Relaxed structures: Pcca BiGaO3(010) on Cmc21 Si2N2O(100)

1 cell of BiGaO3(010) on 2 of Si2N2O(100), with [100] along [010]; the film is strained by +1.4% and −1.8% in the plane and +0.5% along its normal. The learned potential PET-MAD placed the film on the substrate, for up to three pairs of terminations. DFT then relaxed up to 6 Å on each side of the interface, with the rest of the substrate held and the rest of the film rigid, and the same atoms of each slab alone.

The interface (16 Bi, 16 Ga, 40 N, 68 O and 40 Si atoms), relaxed in r2SCAN+rVV10:
180
Lattice="0 5.4893 0 -9.6977 0 0 0 0 57.6" pbc="T T F"
O -9.358 1.614 6.543
O -4.509 1.614 6.543
Si -9.64 1.877 8.012
Si -4.791 1.877 8.012
N -6.482 2.065 8.584
N -1.633 2.065 8.584
N -8.938 3.452 8.609
Si -7.298 3.494 8.571
N -4.09 3.452 8.609
Si -2.449 3.494 8.571
N -6.495 4.841 9.102
N -1.646 4.841 9.102
N -8.952 0.736 9.2
N -4.103 0.736 9.2
Si -7.286 0.851 9.503
Si -2.437 0.851 9.503
Si -9.667 4.72 9.511
Si -4.818 4.72 9.511
O -6.991 1.145 11.076
O -2.143 1.145 11.076
O -9.474 4.321 11.076
O -4.625 4.321 11.076
Si -7.274 0.83 12.645
Si -2.425 0.83 12.645
Si -4.85 4.659 12.645
Si -0.001 4.659 12.645
N -8.948 0.682 13.007
N -4.1 0.682 13.007
N -6.524 4.807 13.007
N -1.675 4.807 13.007
N -6.524 2.062 13.584
N -1.675 2.062 13.584
N -8.948 3.427 13.584
N -4.1 3.427 13.584
Si -4.85 1.915 13.946
Si -0.001 1.915 13.946
Si -7.274 3.575 13.946
Si -2.425 3.575 13.946
O -9.443 1.574 15.514
O -4.594 1.574 15.514
O -7.019 3.915 15.514
O -2.17 3.915 15.514
Si -4.85 1.915 17.082
Si -0.001 1.915 17.082
Si -7.274 3.575 17.082
Si -2.425 3.575 17.082
N -6.524 2.062 17.444
N -1.675 2.062 17.444
N -8.948 3.427 17.444
N -4.1 3.427 17.444
N -8.948 0.682 18.021
N -4.1 0.682 18.021
N -6.524 4.807 18.021
N -1.675 4.807 18.021
Si -7.274 0.83 18.383
Si -2.425 0.83 18.383
Si -4.85 4.659 18.383
Si -0.001 4.659 18.383
O -7.019 1.171 19.951
O -2.17 1.171 19.951
O -9.443 4.319 19.951
O -4.594 4.319 19.951
Si -7.274 0.83 21.519
Si -2.425 0.83 21.519
Si -4.85 4.659 21.519
Si -0.001 4.659 21.519
N -8.948 0.682 21.882
N -4.1 0.682 21.882
N -6.524 4.807 21.882
N -1.675 4.807 21.882
N -6.524 2.062 22.458
N -1.675 2.062 22.458
N -8.948 3.427 22.458
N -4.1 3.427 22.458
Si -4.85 1.915 22.821
Si -0.001 1.915 22.821
Si -7.274 3.575 22.821
Si -2.425 3.575 22.821
O -9.425 1.588 24.389
O -4.549 1.574 24.378
O -7.045 3.93 24.39
O -2.18 3.905 24.391
Si -2.438 3.504 25.948
Si -4.842 1.858 25.955
Si -0.012 1.896 25.958
Si -7.207 3.53 25.961
N -6.516 1.998 26.235
N -1.674 2.01 26.284
N -4.097 3.38 26.348
N -8.903 3.381 26.358
N -1.671 4.764 26.849
N -4.061 0.641 26.879
N -8.912 0.665 26.86
Si -0.029 4.726 26.86
N -6.513 4.78 26.903
Si -4.849 4.658 27.231
Si -2.396 0.833 27.404
Si -7.213 0.853 27.384
O -2.123 1.092 28.897
O -7.016 1.276 28.851
Bi -8.659 1.365 30.797
Bi -3.778 1.42 30.762
O -8.355 3.269 31.548
O -3.518 5.014 31.538
O -2.131 2.232 31.65
O -7.012 0.55 31.685
O -4.89 2.452 32.447
O -0.061 0.334 32.469
Ga -4.113 4.083 32.968
Ga -8.948 4.202 32.975
Ga -6.176 1.265 33.094
Ga -1.339 1.54 33.102
O -0.34 2.938 33.881
O -5.191 5.347 33.878
O -2.158 0.565 34.447
O -6.996 2.242 34.44
O -3.193 3.308 34.419
O -8.055 4.972 34.446
Bi -8.633 1.401 35.59
Bi -3.795 1.403 35.593
Bi -6.441 4.142 35.602
Bi -1.599 4.148 35.596
O -7.035 0.561 36.787
O -2.213 2.251 36.806
O -8.079 3.296 36.805
O -3.257 4.983 36.783
O -0.296 0.032 37.468
O -5.149 2.774 37.469
Ga -6.191 1.401 38.196
Ga -1.342 1.404 38.197
Ga -8.95 4.145 38.196
Ga -4.101 4.143 38.194
O -5.145 0.027 38.926
O -0.296 2.775 38.924
O -2.183 0.565 39.61
O -7.063 2.25 39.585
O -3.228 3.297 39.584
O -8.1 4.986 39.601
Bi -8.67 1.404 40.783
Bi -3.822 1.404 40.78
Bi -6.468 4.141 40.777
Bi -1.618 4.139 40.779
O -7.035 0.561 41.956
O -2.213 2.251 41.975
O -8.079 3.296 41.974
O -3.257 4.983 41.952
O -0.296 0.032 42.637
O -5.149 2.774 42.638
Ga -6.191 1.401 43.365
Ga -1.342 1.404 43.367
Ga -8.95 4.145 43.365
Ga -4.101 4.143 43.363
O -5.145 0.027 44.095
O -0.296 2.775 44.094
O -2.183 0.565 44.779
O -7.063 2.25 44.754
O -3.228 3.297 44.754
O -8.1 4.986 44.771
Bi -8.712 1.414 45.945
Bi -3.857 1.387 45.946
Bi -1.65 4.136 45.949
Bi -6.506 4.151 45.947
O -7.106 0.571 47.142
O -2.267 2.235 47.154
O -8.125 3.31 47.163
O -3.277 4.978 47.158
O -0.206 0.226 47.728
O -5.055 2.575 47.722
Ga -4.1 3.989 48.473
Ga -8.95 4.299 48.477
Ga -6.188 1.35 48.561
Ga -1.34 1.451 48.566
O -0.622 3.139 49.114
O -5.476 5.146 49.104
O -1.905 0.569 50.039
O -6.756 2.233 50.03
O -3.413 3.457 50.061
O -8.261 4.837 50.063
Bi -6.461 4.136 50.743
Bi -1.615 4.155 50.747

The strained slab of Pcca BiGaO3(010) alone (16 Bi, 16 Ga and 48 O atoms), relaxed in r2SCAN+rVV10:
80
Lattice="0 5.4893 0 -9.6977 0 0 0 0 33.6" pbc="T T F"
Bi -3.872 1.416 6.847
Bi -8.729 1.434 6.852
O -6.93 0.733 7.525
O -2.075 2.113 7.527
O -3.584 5.003 7.548
O -8.438 3.336 7.552
O -0.021 0.421 8.478
O -4.87 2.429 8.467
Ga -4.145 4.116 9.02
Ga -8.993 4.222 9.026
Ga -6.235 1.26 9.111
Ga -1.388 1.59 9.119
O -0.417 2.992 9.864
O -5.265 5.347 9.858
O -2.216 0.586 10.418
O -7.068 2.264 10.407
O -3.207 3.319 10.414
O -8.061 5.013 10.427
Bi -8.673 1.418 11.632
Bi -3.832 1.43 11.631
Bi -6.475 4.151 11.639
Bi -1.632 4.183 11.639
O -7.079 0.584 12.807
O -2.257 2.274 12.826
O -8.123 3.319 12.826
O -3.3 5.005 12.803
O -0.34 0.054 13.488
O -5.193 2.797 13.49
Ga -6.234 1.424 14.217
Ga -1.386 1.427 14.218
Ga -8.993 4.168 14.216
Ga -4.145 4.165 14.214
O -5.189 0.05 14.947
O -0.34 2.797 14.945
O -2.227 0.588 15.63
O -7.107 2.273 15.605
O -3.272 3.319 15.605
O -8.144 5.009 15.622
Bi -8.714 1.427 16.803
Bi -3.866 1.427 16.801
Bi -6.512 4.163 16.797
Bi -1.662 4.162 16.8
O -7.079 0.584 17.976
O -2.257 2.274 17.995
O -8.123 3.319 17.995
O -3.3 5.005 17.973
O -0.34 0.054 18.657
O -5.193 2.797 18.659
Ga -6.234 1.424 19.386
Ga -1.386 1.427 19.387
Ga -8.993 4.168 19.385
Ga -4.145 4.165 19.384
O -5.189 0.05 20.116
O -0.34 2.797 20.114
O -2.227 0.588 20.799
O -7.107 2.273 20.774
O -3.272 3.319 20.774
O -8.144 5.009 20.791
Bi -8.756 1.437 21.966
Bi -3.901 1.41 21.966
Bi -6.549 4.173 21.967
Bi -1.694 4.159 21.969
O -7.15 0.594 23.163
O -2.31 2.258 23.174
O -8.168 3.333 23.184
O -3.32 5.001 23.178
O -0.25 0.249 23.748
O -5.099 2.598 23.742
Ga -4.144 4.011 24.493
Ga -8.994 4.322 24.497
Ga -6.232 1.373 24.582
Ga -1.384 1.474 24.586
O -0.666 3.162 25.134
O -5.52 5.169 25.125
O -1.948 0.592 26.059
O -6.8 2.256 26.051
O -3.457 3.479 26.081
O -8.305 4.86 26.084
Bi -6.505 4.159 26.763
Bi -1.658 4.178 26.767
